Relaxed structures: C2/m CuAl(001) on R-3m NaInS2(10-14)

4 cells of CuAl(001) on 3 of NaInS2(10-14), with [010] along [20-2-1]; the film is strained by −2.7% and −4.3% in the plane and +3.3% along its normal. The learned potential PET-MAD placed the film on the substrate, for up to three pairs of terminations. DFT then relaxed up to 6 Å on each side of the interface, with the rest of the substrate held and the rest of the film rigid, and the same atoms of each slab alone.

The interface (60 Al, 60 Cu, 21 In, 21 Na and 42 S atoms), relaxed in r2SCAN+rVV10:
204
Lattice="0 7.9018 0 -11.4229 0 0 0 0 48" pbc="T T F"
S -9.515 6.941 6.662
S -5.707 6.941 6.662
S -1.899 6.941 6.662
Na -11.42 4.764 6.823
Na -7.612 4.764 6.823
Na -3.805 4.764 6.823
S -9.521 2.556 6.961
S -5.713 2.556 6.961
S -1.905 2.556 6.961
In -11.42 0.693 7.098
In -7.612 0.693 7.098
In -3.805 0.693 7.098
S -7.615 0.837 9.633
S -3.807 0.837 9.633
S 0 0.837 9.633
In -9.519 2.686 9.611
In -5.711 2.686 9.611
In -1.904 2.686 9.611
Na -9.519 6.601 9.571
Na -5.711 6.601 9.571
Na -1.904 6.601 9.571
S -7.615 4.488 9.702
S -3.808 4.488 9.702
S 0 4.488 9.702
S -9.519 2.686 12.27
S -5.711 2.686 12.27
S -1.904 2.686 12.27
Na -7.615 0.563 12.368
Na -3.808 0.563 12.368
Na 0 0.563 12.368
In -7.615 4.514 12.368
In -3.808 4.514 12.368
In 0 4.514 12.368
S -9.519 6.342 12.467
S -5.711 6.342 12.467
S -1.904 6.342 12.467
S -7.615 4.521 15.01
S -3.808 4.521 15.01
S 0 4.521 15.01
Na -9.519 2.398 15.108
Na -5.711 2.398 15.108
Na -1.904 2.398 15.108
In -9.519 6.348 15.108
In -5.711 6.348 15.108
In -1.904 6.348 15.108
S -7.615 0.275 15.207
S -3.808 0.275 15.207
S 0 0.275 15.207
S -9.519 6.355 17.75
S -5.711 6.355 17.75
S -1.904 6.355 17.75
In -7.615 0.281 17.848
In -3.808 0.281 17.848
In 0 0.281 17.848
Na -7.615 4.232 17.848
Na -3.808 4.232 17.848
Na 0 4.232 17.848
S -9.519 2.109 17.947
S -5.711 2.109 17.947
S -1.904 2.109 17.947
S -7.605 0.271 20.407
S -0.024 0.242 20.488
S -3.805 0.303 20.519
In -9.556 2.067 20.582
In -5.707 2.123 20.574
In -1.903 2.096 20.619
S -7.617 3.921 20.588
Na -9.553 6.005 20.559
Na -5.679 6.057 20.584
Na -1.908 6.03 20.689
S -3.796 3.902 20.852
S -0.034 3.861 20.863
Na -7.617 7.875 22.993
In -7.585 4.039 23.119
S -9.416 1.968 23.23
S -5.791 2.179 23.307
Na -11.265 7.727 23.331
Na -3.943 0.187 23.36
S -9.476 5.704 23.351
S -5.811 5.98 23.417
S -1.734 1.93 23.491
In -3.98 4.18 23.548
In -11.238 3.765 23.614
S -2.028 5.953 23.558
Cu -8.65 1.006 25.361
Cu -6.868 2.832 25.415
Cu -2.825 2.873 25.395
Cu -8.546 4.896 25.424
Cu -6.766 6.746 25.445
Cu -1.212 0.984 25.54
Cu -1.129 4.921 25.481
Cu -2.724 6.835 25.538
Al -10.635 0.95 26.832
Al -4.892 2.884 26.802
Al -10.624 4.866 26.831
Al -4.854 6.816 26.848
Al -8.749 6.906 26.795
Al -3.083 0.906 26.927
Al -8.73 2.909 26.885
Al -3.015 4.836 26.93
Al -6.739 0.878 27.008
Al -6.734 4.842 27.101
Al -1.064 2.926 27.188
Al -1.014 6.873 27.238
Cu -8.839 0.927 28.525
Cu -4.782 0.912 28.547
Cu -10.466 2.911 28.521
Cu -8.842 4.883 28.496
Cu -4.751 4.851 28.532
Cu -10.418 6.862 28.533
Cu -3.18 2.89 28.598
Cu -3.164 6.844 28.615
Al -11.079 0.928 29.832
Al -11.077 4.881 29.834
Cu -6.811 0.926 29.884
Al -2.49 0.92 29.896
Al -8.232 2.905 29.863
Al -5.402 2.898 29.876
Cu -1.085 2.896 29.901
Cu -6.809 4.874 29.874
Al -2.485 4.869 29.904
Al -8.22 6.848 29.867
Al -5.396 6.845 29.858
Cu -1.077 6.847 29.894
Cu -4.708 0.931 31.206
Cu -10.419 2.906 31.206
Cu -4.708 4.882 31.206
Cu -10.419 6.857 31.206
Cu -8.853 0.919 31.266
Cu -3.142 2.894 31.266
Cu -8.853 4.87 31.266
Cu -3.142 6.845 31.266
Al -6.852 0.936 32.564
Al -1.141 2.912 32.564
Al -6.852 4.887 32.564
Al -1.141 6.863 32.564
Al -10.646 0.927 32.78
Al -4.935 2.903 32.78
Al -10.646 4.878 32.78
Al -4.935 6.853 32.78
Al -3.018 0.914 33.001
Al -8.729 2.889 33.001
Al -3.018 4.865 33.001
Al -8.729 6.84 33.001
Cu -1.014 0.932 34.294
Cu -6.725 2.907 34.294
Cu -1.014 4.883 34.294
Cu -6.725 6.858 34.294
Cu -5.157 0.921 34.357
Cu -10.869 2.897 34.357
Cu -5.157 4.872 34.357
Cu -10.869 6.848 34.357
Al -10.182 0.927 35.694
Al -7.372 0.925 35.667
Cu -3.064 0.925 35.68
Cu -8.776 2.9 35.68
Al -4.471 2.902 35.694
Al -1.66 2.901 35.667
Al -10.182 4.878 35.694
Al -7.372 4.876 35.667
Cu -3.064 4.876 35.68
Cu -8.776 6.851 35.68
Al -4.471 6.853 35.694
Al -1.66 6.852 35.667
Cu -5.133 0.926 37.024
Cu -0.976 0.925 37.005
Cu -10.844 2.901 37.024
Cu -6.687 2.901 37.005
Cu -5.133 4.877 37.024
Cu -0.976 4.876 37.005
Cu -10.844 6.852 37.024
Cu -6.687 6.852 37.005
Al -3.129 0.925 38.312
Al -8.841 2.901 38.312
Al -3.129 4.876 38.312
Al -8.841 6.852 38.312
Al -6.928 0.925 38.542
Al -1.216 2.901 38.542
Al -6.928 4.876 38.542
Al -1.216 6.852 38.542
Al -10.716 0.925 38.788
Al -5.005 2.9 38.788
Al -10.716 4.876 38.788
Al -5.005 6.851 38.788
Cu -8.696 0.925 40.101
Cu -1.464 0.926 40.139
Cu -7.175 2.901 40.139
Cu -2.985 2.901 40.101
Cu -8.696 4.876 40.101
Cu -1.464 4.877 40.139
Cu -7.175 6.852 40.139
Cu -2.985 6.852 40.101
Al -3.692 0.926 41.311
Al -9.404 2.901 41.311
Al -3.692 4.877 41.311
Al -9.404 6.852 41.311
Cu -10.79 0.928 41.383
Al -6.487 0.926 41.392
Cu -5.078 2.903 41.383
Al -0.775 2.902 41.392
Cu -10.79 4.879 41.383
Al -6.487 4.878 41.392
Cu -5.078 6.854 41.383
Al -0.775 6.853 41.392

The strained slab of C2/m CuAl(001) alone (60 Al and 60 Cu atoms), relaxed in r2SCAN+rVV10:
120
Lattice="0 7.9018 0 -11.4229 0 0 0 0 30.24" pbc="T T F"
Cu -8.476 0.909 7.141
Cu -2.765 2.885 7.141
Cu -8.476 4.86 7.141
Cu -2.765 6.835 7.141
Cu -1.19 0.909 7.194
Cu -6.901 2.885 7.194
Cu -1.19 4.86 7.194
Cu -6.901 6.836 7.194
Al -10.601 0.909 8.461
Al -3.099 0.909 8.507
Al -8.81 2.885 8.508
Al -4.89 2.885 8.461
Al -10.601 4.86 8.461
Al -3.099 4.86 8.508
Al -8.811 6.835 8.507
Al -4.89 6.835 8.461
Al -6.724 0.909 8.795
Al -1.013 2.885 8.795
Al -6.724 4.86 8.795
Al -1.013 6.836 8.795
Cu -8.846 0.909 10.194
Cu -4.748 0.91 10.202
Cu -10.459 2.885 10.201
Cu -3.135 2.884 10.194
Cu -8.846 4.86 10.194
Cu -4.748 4.861 10.201
Cu -10.459 6.836 10.201
Cu -3.135 6.835 10.194
Al -11.101 0.911 11.493
Al -2.504 0.907 11.535
Al -8.216 2.883 11.535
Al -5.389 2.886 11.493
Al -11.101 4.862 11.493
Al -2.504 4.858 11.535
Al -8.216 6.834 11.535
Al -5.389 6.837 11.493
Cu -6.806 0.909 11.566
Cu -1.094 2.884 11.566
Cu -6.806 4.86 11.566
Cu -1.094 6.835 11.566
Cu -8.864 0.903 12.919
Cu -4.718 0.915 12.859
Cu -10.429 2.89 12.859
Cu -3.152 2.878 12.919
Cu -8.864 4.854 12.919
Cu -4.718 4.866 12.859
Cu -10.429 6.841 12.859
Cu -3.152 6.829 12.919
Al -6.863 0.921 14.217
Al -1.151 2.896 14.217
Al -6.863 4.871 14.217
Al -1.151 6.847 14.217
Al -10.656 0.911 14.433
Al -4.945 2.887 14.433
Al -10.656 4.862 14.433
Al -4.945 6.838 14.433
Al -3.028 0.898 14.653
Al -8.74 2.874 14.653
Al -3.028 4.849 14.653
Al -8.74 6.824 14.653
Cu -1.024 0.916 15.947
Cu -6.735 2.892 15.947
Cu -1.024 4.867 15.947
Cu -6.735 6.843 15.947
Cu -5.168 0.905 16.01
Cu -10.879 2.881 16.01
Cu -5.168 4.856 16.01
Cu -10.879 6.832 16.01
Al -10.192 0.911 17.347
Al -7.382 0.91 17.32
Cu -3.075 0.909 17.332
Cu -8.786 2.884 17.332
Al -4.481 2.886 17.347
Al -1.671 2.885 17.32
Al -10.192 4.862 17.347
Al -7.382 4.861 17.32
Cu -3.075 4.86 17.332
Cu -8.786 6.835 17.332
Al -4.481 6.837 17.347
Al -1.671 6.836 17.32
Cu -5.143 0.91 18.677
Cu -0.986 0.909 18.658
Cu -10.855 2.886 18.677
Cu -6.698 2.885 18.658
Cu -5.143 4.861 18.677
Cu -0.986 4.86 18.658
Cu -10.855 6.837 18.677
Cu -6.698 6.836 18.658
Al -3.14 0.91 19.965
Al -8.851 2.885 19.965
Al -3.14 4.861 19.965
Al -8.851 6.836 19.965
Al -6.938 0.909 20.195
Al -1.226 2.885 20.195
Al -6.938 4.86 20.195
Al -1.226 6.836 20.195
Al -10.726 0.909 20.441
Al -5.015 2.884 20.441
Al -10.726 4.86 20.441
Al -5.015 6.835 20.441
Cu -8.707 0.909 21.754
Cu -1.474 0.91 21.791
Cu -7.185 2.885 21.791
Cu -2.995 2.885 21.754
Cu -8.707 4.86 21.754
Cu -1.474 4.861 21.791
Cu -7.185 6.836 21.791
Cu -2.995 6.836 21.754
Cu -10.8 0.912 23.036
Al -6.497 0.911 23.045
Al -3.703 0.91 22.964
Al -9.414 2.886 22.964
Cu -5.088 2.887 23.036
Al -0.786 2.886 23.045
Cu -10.8 4.863 23.036
Al -6.497 4.862 23.045
Al -3.703 4.861 22.964
Al -9.414 6.837 22.964
Cu -5.088 6.838 23.036
Al -0.786 6.837 23.045

The interface (60 Al, 60 Cu, 21 In, 21 Na and 42 S atoms), relaxed in r2SCAN+rVV10:
204
Lattice="0 7.9018 0 -11.4229 0 0 0 0 48" pbc="T T F"
S -9.515 6.941 6.785
S -5.707 6.941 6.785
S -1.899 6.941 6.785
Na -11.42 4.764 6.945
Na -7.612 4.764 6.945
Na -3.805 4.764 6.945
S -9.521 2.556 7.084
S -5.713 2.556 7.084
S -1.905 2.556 7.084
In -11.42 0.693 7.221
In -7.612 0.693 7.221
In -3.805 0.693 7.221
In -9.519 2.686 9.733
In -5.711 2.686 9.733
In -1.904 2.686 9.733
Na -9.519 6.601 9.694
Na -5.711 6.601 9.694
Na -1.904 6.601 9.694
S -7.615 0.837 9.756
S -3.807 0.837 9.756
S 0 0.837 9.756
S -7.615 4.488 9.825
S -3.808 4.488 9.825
S 0 4.488 9.825
S -9.519 2.686 12.392
S -5.711 2.686 12.392
S -1.904 2.686 12.392
Na -7.615 0.563 12.491
Na -3.808 0.563 12.491
Na 0 0.563 12.491
In -7.615 4.514 12.491
In -3.808 4.514 12.491
In 0 4.514 12.491
S -9.519 6.342 12.59
S -5.711 6.342 12.59
S -1.904 6.342 12.59
S -7.615 4.521 15.132
S -3.808 4.521 15.132
S 0 4.521 15.132
Na -9.519 2.398 15.231
Na -5.711 2.398 15.231
Na -1.904 2.398 15.231
In -9.519 6.348 15.231
In -5.711 6.348 15.231
In -1.904 6.348 15.231
S -7.615 0.275 15.33
S -3.808 0.275 15.33
S 0 0.275 15.33
S -9.519 6.355 17.872
S -5.711 6.355 17.872
S -1.904 6.355 17.872
In -7.615 0.281 17.971
In -3.808 0.281 17.971
In 0 0.281 17.971
Na -7.615 4.232 17.971
Na -3.808 4.232 17.971
Na 0 4.232 17.971
S -9.519 2.109 18.07
S -5.711 2.109 18.07
S -1.904 2.109 18.07
S -11.408 0.238 20.509
S -7.569 0.179 20.522
S -3.781 0.241 20.549
In -9.429 2.059 20.67
In -5.707 2.062 20.748
In -1.892 2.079 20.695
Na -9.475 6.006 20.725
Na -1.871 5.994 20.669
S -11.332 3.918 20.849
Na -5.681 6 20.784
S -3.821 3.921 20.971
S -7.573 3.904 21.117
Na -0.157 7.885 23.117
S -9.5 1.724 23.192
Na -7.627 7.704 23.241
Na -3.563 7.816 23.245
S -1.88 2.011 23.309
S -5.665 1.719 23.366
In -0.019 3.813 23.396
S -1.759 5.774 23.513
In -3.62 4 23.582
In -7.651 3.405 23.903
S -5.62 6.081 23.921
S -9.619 6.154 24.162
Cu -5.652 0.233 25.341
Cu -9.851 0.301 25.311
Cu -4.112 2.193 25.426
Cu -5.609 4.219 25.44
Cu -0.191 6.152 25.359
Cu -0.01 2.213 25.482
Cu -9.922 4.191 25.471
Cu -4.118 6.184 25.619
Cu -7.758 4.111 26.699
Al -9.163 6.194 26.715
Al -0.559 0.247 26.764
Cu -7.753 0.269 26.833
Al -3.458 0.267 26.827
Al -9.272 2.167 26.808
Al -6.265 2.171 26.796
Al -3.428 4.11 26.839
Al -6.412 6.173 26.846
Al -0.649 4.129 26.858
Cu -2.039 6.16 26.916
Cu -2.029 2.168 26.974
Cu -9.78 4.181 28.14
Cu -5.678 4.172 28.099
Cu -11.344 6.137 28.072
Cu -9.783 0.191 28.215
Cu -5.66 0.203 28.156
Cu -4.104 6.135 28.169
Cu -11.376 2.18 28.256
Cu -4.09 2.188 28.259
Al -7.782 0.195 29.491
Al -2.09 2.188 29.548
Al -7.784 4.165 29.462
Al -2.084 6.116 29.51
Al -0.187 0.184 29.686
Al -5.903 2.188 29.705
Al -0.162 4.178 29.696
Al -5.885 6.126 29.715
Al -3.936 0.213 29.913
Al -9.629 2.173 29.916
Al -3.951 4.147 29.921
Al -9.648 6.136 29.911
Cu -1.943 0.199 31.235
Cu -7.654 2.175 31.235
Cu -1.943 4.15 31.235
Cu -7.654 6.125 31.235
Cu -6.087 0.21 31.298
Cu -0.375 2.185 31.298
Cu -6.087 4.161 31.298
Cu -0.375 6.136 31.298
Al -11.111 0.204 32.635
Al -8.301 0.206 32.607
Cu -3.994 0.206 32.62
Cu -9.705 2.182 32.62
Al -5.4 2.18 32.635
Al -2.59 2.181 32.607
Al -11.111 4.155 32.635
Al -8.301 4.157 32.607
Cu -3.994 4.157 32.62
Cu -9.705 6.133 32.62
Al -5.4 6.131 32.635
Al -2.59 6.132 32.607
Cu -1.901 0.2 33.944
Cu -7.612 2.176 33.944
Cu -1.901 4.151 33.944
Cu -7.612 6.127 33.944
Cu -6.047 0.212 34.003
Cu -0.335 2.188 34.003
Cu -6.047 4.163 34.003
Cu -0.335 6.139 34.003
Al -4.046 0.195 35.301
Al -9.757 2.17 35.301
Al -4.046 4.146 35.301
Al -9.757 6.121 35.301
Al -7.839 0.204 35.517
Al -2.128 2.18 35.517
Al -7.839 4.155 35.517
Al -2.128 6.131 35.517
Al -0.211 0.217 35.738
Al -5.923 2.193 35.738
Al -0.211 4.168 35.738
Al -5.923 6.144 35.738
Cu -9.628 0.203 37.027
Cu -3.916 2.178 37.027
Cu -9.628 4.154 37.027
Cu -3.916 6.129 37.027
Cu -2.357 0.205 37.051
Cu -8.068 2.18 37.051
Cu -2.357 4.156 37.051
Cu -8.068 6.131 37.051
Al -7.386 0.205 38.424
Al -4.578 0.204 38.406
Cu -0.273 0.206 38.35
Al -10.29 2.18 38.406
Cu -5.985 2.182 38.35
Al -1.675 2.18 38.424
Al -7.386 4.156 38.424
Al -4.578 4.155 38.406
Cu -0.273 4.157 38.35
Al -10.29 6.131 38.406
Cu -5.985 6.133 38.35
Al -1.675 6.131 38.424
Cu -9.604 0.205 39.735
Cu -3.893 2.181 39.735
Cu -9.604 4.156 39.735
Cu -3.893 6.132 39.735
Cu -2.359 0.205 39.752
Cu -8.07 2.181 39.752
Cu -2.359 4.156 39.752
Cu -8.07 6.132 39.752
Al -0.269 0.205 40.974
Al -5.981 2.181 40.974
Al -0.269 4.156 40.974
Al -5.981 6.132 40.974
Al -7.811 0.205 41.438
Al -4.164 0.206 41.442
Al -9.876 2.181 41.442
Al -2.1 2.181 41.438
Al -7.811 4.157 41.438
Al -4.164 4.157 41.442
Al -9.876 6.132 41.442
Al -2.1 6.132 41.438

The strained slab of C2/m CuAl(001) alone (60 Al and 60 Cu atoms), relaxed in r2SCAN+rVV10:
120
Lattice="0 7.9018 0 -11.4229 0 0 0 0 30.24" pbc="T T F"
Cu -9.828 0.157 7.149
Cu -5.509 0.157 7.13
Cu -11.22 2.132 7.13
Cu -4.116 2.132 7.149
Cu -9.828 4.107 7.149
Cu -5.509 4.107 7.13
Cu -11.22 6.083 7.13
Cu -4.116 6.083 7.149
Al -0.561 0.157 8.329
Al -6.273 2.132 8.329
Al -0.561 4.107 8.329
Al -6.273 6.083 8.329
Al -3.376 0.157 8.354
Al -9.088 2.132 8.354
Al -3.376 4.107 8.354
Al -9.088 6.083 8.354
Cu -7.676 0.157 8.533
Cu -1.964 2.132 8.533
Cu -7.676 4.108 8.533
Cu -1.964 6.083 8.533
Cu -9.745 0.157 9.834
Cu -5.597 0.157 9.799
Cu -11.309 2.132 9.799
Cu -4.034 2.132 9.834
Cu -9.745 4.107 9.834
Cu -5.597 4.108 9.799
Cu -11.309 6.083 9.799
Cu -4.034 6.083 9.834
Al -7.754 0.155 11.142
Al -2.042 2.131 11.142
Al -7.754 4.106 11.142
Al -2.042 6.082 11.142
Al -0.163 0.158 11.288
Al -5.874 2.133 11.288
Al -0.163 4.109 11.288
Al -5.874 6.084 11.288
Al -3.886 0.157 11.53
Al -9.597 2.132 11.53
Al -3.886 4.108 11.53
Al -9.597 6.083 11.53
Cu -1.904 0.15 12.848
Cu -7.615 2.126 12.848
Cu -1.904 4.101 12.848
Cu -7.615 6.077 12.848
Cu -6.048 0.161 12.911
Cu -0.337 2.137 12.911
Cu -6.048 4.112 12.911
Cu -0.337 6.088 12.911
Al -11.072 0.156 14.247
Al -8.262 0.157 14.22
Cu -3.955 0.158 14.233
Cu -9.666 2.133 14.233
Al -5.361 2.131 14.247
Al -2.551 2.133 14.22
Al -11.072 4.107 14.247
Al -8.262 4.108 14.22
Cu -3.955 4.109 14.233
Cu -9.666 6.084 14.233
Al -5.361 6.082 14.247
Al -2.551 6.083 14.22
Cu -6.008 0.164 15.616
Cu -1.862 0.152 15.556
Cu -7.574 2.127 15.556
Cu -0.297 2.139 15.616
Cu -6.008 4.115 15.616
Cu -1.862 4.103 15.556
Cu -7.574 6.078 15.556
Cu -0.297 6.09 15.616
Al -4.007 0.146 16.914
Al -9.719 2.122 16.914
Al -4.007 4.097 16.914
Al -9.719 6.073 16.914
Al -7.801 0.155 17.13
Al -2.089 2.131 17.13
Al -7.801 4.106 17.13
Al -2.089 6.082 17.13
Al -0.173 0.169 17.351
Al -5.884 2.144 17.351
Al -0.173 4.12 17.351
Al -5.884 6.095 17.351
Cu -9.589 0.154 18.639
Cu -3.878 2.13 18.639
Cu -9.589 4.105 18.639
Cu -3.878 6.08 18.639
Cu -2.318 0.156 18.664
Cu -8.03 2.131 18.664
Cu -2.318 4.107 18.664
Cu -8.03 6.082 18.664
Al -7.347 0.156 20.037
Al -4.54 0.156 20.019
Cu -0.235 0.158 19.963
Al -10.251 2.131 20.019
Cu -5.946 2.133 19.963
Al -1.636 2.132 20.037
Al -7.347 4.107 20.037
Al -4.54 4.106 20.019
Cu -0.235 4.109 19.963
Al -10.251 6.082 20.019
Cu -5.946 6.084 19.963
Al -1.636 6.083 20.037
Cu -9.566 0.157 21.348
Cu -3.854 2.132 21.348
Cu -9.566 4.108 21.348
Cu -3.854 6.083 21.348
Cu -2.32 0.157 21.365
Cu -8.032 2.132 21.365
Cu -2.32 4.108 21.365
Cu -8.032 6.083 21.365
Al -0.231 0.157 22.587
Al -5.942 2.132 22.587
Al -0.231 4.108 22.587
Al -5.942 6.083 22.587
Al -7.773 0.157 23.051
Al -4.126 0.157 23.055
Al -9.837 2.133 23.055
Al -2.061 2.132 23.051
Al -7.773 4.108 23.051
Al -4.126 4.108 23.055
Al -9.837 6.084 23.055
Al -2.061 6.083 23.051

The interface (60 Al, 60 Cu, 21 In, 21 Na and 42 S atoms), relaxed in r2SCAN+rVV10:
204
Lattice="0 7.9018 0 -11.4229 0 0 0 0 50.4" pbc="T T F"
S -9.515 6.941 7.626
S -5.707 6.941 7.626
S -1.899 6.941 7.626
Na -11.42 4.764 7.786
Na -7.612 4.764 7.786
Na -3.805 4.764 7.786
S -9.521 2.556 7.925
S -5.713 2.556 7.925
S -1.905 2.556 7.925
In -11.42 0.693 8.062
In -7.612 0.693 8.062
In -3.805 0.693 8.062
Na -9.519 6.601 10.535
Na -5.711 6.601 10.535
Na -1.904 6.601 10.535
S -7.615 0.837 10.597
S -3.807 0.837 10.597
S 0 0.837 10.597
In -9.519 2.686 10.575
In -5.711 2.686 10.575
In -1.904 2.686 10.575
S -7.615 4.488 10.666
S -3.808 4.488 10.666
S 0 4.488 10.666
S -9.519 2.686 13.234
S -5.711 2.686 13.234
S -1.904 2.686 13.234
Na -7.615 0.563 13.332
Na -3.808 0.563 13.332
Na 0 0.563 13.332
In -7.615 4.514 13.332
In -3.808 4.514 13.332
In 0 4.514 13.332
S -9.519 6.342 13.431
S -5.711 6.342 13.431
S -1.904 6.342 13.431
S -7.615 4.521 15.973
S -3.808 4.521 15.973
S 0 4.521 15.973
Na -9.519 2.398 16.072
Na -5.711 2.398 16.072
Na -1.904 2.398 16.072
In -9.519 6.348 16.072
In -5.711 6.348 16.072
In -1.904 6.348 16.072
S -7.615 0.275 16.171
S -3.808 0.275 16.171
S 0 0.275 16.171
S -9.519 6.355 18.713
S -5.711 6.355 18.713
S -1.904 6.355 18.713
In -7.615 0.281 18.812
In -3.808 0.281 18.812
In 0 0.281 18.812
Na -7.615 4.232 18.812
Na -3.808 4.232 18.812
Na 0 4.232 18.812
S -9.519 2.109 18.911
S -5.711 2.109 18.911
S -1.904 2.109 18.911
S -7.647 0.269 21.414
S -3.779 0.273 21.406
S -0.008 0.296 21.446
In -9.52 2.102 21.53
In -1.909 2.107 21.522
In -5.722 2.086 21.579
Na -9.536 6.041 21.578
Na -5.721 6.044 21.584
Na -1.893 6.037 21.59
S -7.654 3.907 21.707
S -3.779 3.903 21.72
S -0.009 3.878 21.802
Na -3.819 0.003 24.101
Na -7.609 0.007 24.167
Na -0.018 0.008 24.202
S -5.718 2.005 24.177
S -9.513 2.013 24.336
S -1.93 2.026 24.382
In -7.577 4 24.352
In -3.872 3.992 24.359
S -9.524 5.918 24.393
S -1.923 5.902 24.436
S -5.72 5.952 24.373
In -0.008 3.982 24.472
Al -9.963 1.964 26.671
Al -1.487 1.966 26.719
Al -9.952 5.949 26.674
Al -1.495 5.948 26.724
Cu -5.736 5.978 26.74
Cu -5.733 1.96 26.811
Al -7.196 3.957 26.997
Al -4.277 3.958 27.001
Al -4.305 0.01 27.138
Cu -0.008 0.009 27.138
Cu -0.012 3.954 27.064
Al -7.042 0.007 27.334
Cu -9.348 0.007 28.185
Cu -2.087 0.006 28.244
Cu -3.611 1.994 28.231
Cu -9.379 3.956 28.207
Cu -2.08 3.957 28.24
Cu -3.616 5.921 28.231
Cu -7.836 2.009 28.258
Cu -7.836 5.904 28.256
Al -5.791 1.961 29.504
Al -5.788 5.955 29.468
Al -0.104 3.957 29.598
Al -0.112 0.008 29.651
Al -9.649 1.964 29.746
Al -9.646 5.95 29.747
Al -3.841 0.013 29.846
Al -3.873 3.953 29.796
Al -1.943 1.994 30.021
Al -7.66 3.959 29.966
Al -1.942 5.923 30.014
Al -7.706 0.005 30.06
Cu -5.681 0.006 31.334
Cu -11.382 1.99 31.337
Cu -9.794 3.957 31.34
Cu -5.69 3.959 31.293
Cu -11.383 5.926 31.332
Cu -4.122 5.928 31.34
Cu -9.816 0.005 31.399
Cu -4.12 1.987 31.36
Cu -7.736 0.008 32.689
Al -3.431 0.006 32.703
Al -0.621 0.007 32.676
Al -9.143 1.981 32.703
Al -6.332 1.983 32.676
Cu -2.025 1.983 32.689
Cu -7.736 3.959 32.689
Al -3.431 3.957 32.703
Al -0.621 3.958 32.676
Al -9.143 5.932 32.703
Al -6.332 5.933 32.676
Cu -2.025 5.934 32.689
Cu -5.644 0.002 34.012
Cu -11.355 1.977 34.012
Cu -5.644 3.953 34.012
Cu -11.355 5.928 34.012
Cu -9.79 0.014 34.072
Cu -4.078 1.989 34.072
Cu -9.79 3.965 34.072
Cu -4.078 5.94 34.072
Al -2.077 1.972 35.37
Al -7.789 3.947 35.37
Al -2.077 5.923 35.37
Al -7.789 7.898 35.37
Al -0.159 0.005 35.586
Al -5.871 1.981 35.586
Al -0.159 3.956 35.586
Al -5.871 5.932 35.586
Al -3.954 0.019 35.806
Al -9.666 1.994 35.806
Al -3.954 3.97 35.806
Al -9.666 5.945 35.806
Cu -1.95 0.001 37.1
Cu -7.661 1.976 37.1
Cu -1.95 3.952 37.1
Cu -7.661 5.927 37.1
Cu -6.094 0.011 37.163
Cu -0.382 1.987 37.163
Cu -6.094 3.962 37.163
Cu -0.382 5.938 37.163
Al -11.113 0.008 38.492
Al -8.319 0.005 38.46
Cu -4.002 0.008 38.455
Cu -9.714 1.983 38.455
Al -5.402 1.983 38.492
Al -2.608 1.98 38.46
Al -11.113 3.959 38.492
Al -8.319 3.956 38.46
Cu -4.002 3.959 38.455
Cu -9.714 5.934 38.455
Al -5.402 5.934 38.492
Al -2.608 5.931 38.46
Cu -6.072 0.007 39.788
Cu -1.936 0.006 39.791
Cu -7.647 1.982 39.791
Cu -0.361 1.983 39.788
Cu -6.072 3.958 39.788
Cu -1.936 3.957 39.791
Cu -7.647 5.933 39.791
Cu -0.361 5.934 39.788
Al -4.079 0.006 41.161
Al -9.791 1.982 41.161
Al -4.079 3.957 41.161
Al -9.791 5.933 41.161
Al -7.743 0.006 41.445
Al -2.032 1.981 41.445
Al -7.743 3.957 41.445
Al -2.032 5.932 41.445
Al -0.199 0.007 41.528
Al -5.91 1.983 41.528
Al -0.199 3.958 41.528
Al -5.91 5.934 41.528
Cu -9.631 0.007 42.783
Cu -2.317 0.008 42.82
Cu -8.029 1.983 42.82
Cu -3.92 1.982 42.783
Cu -9.631 3.958 42.783
Cu -2.317 3.958 42.82
Cu -8.029 5.934 42.82
Cu -3.92 5.933 42.783
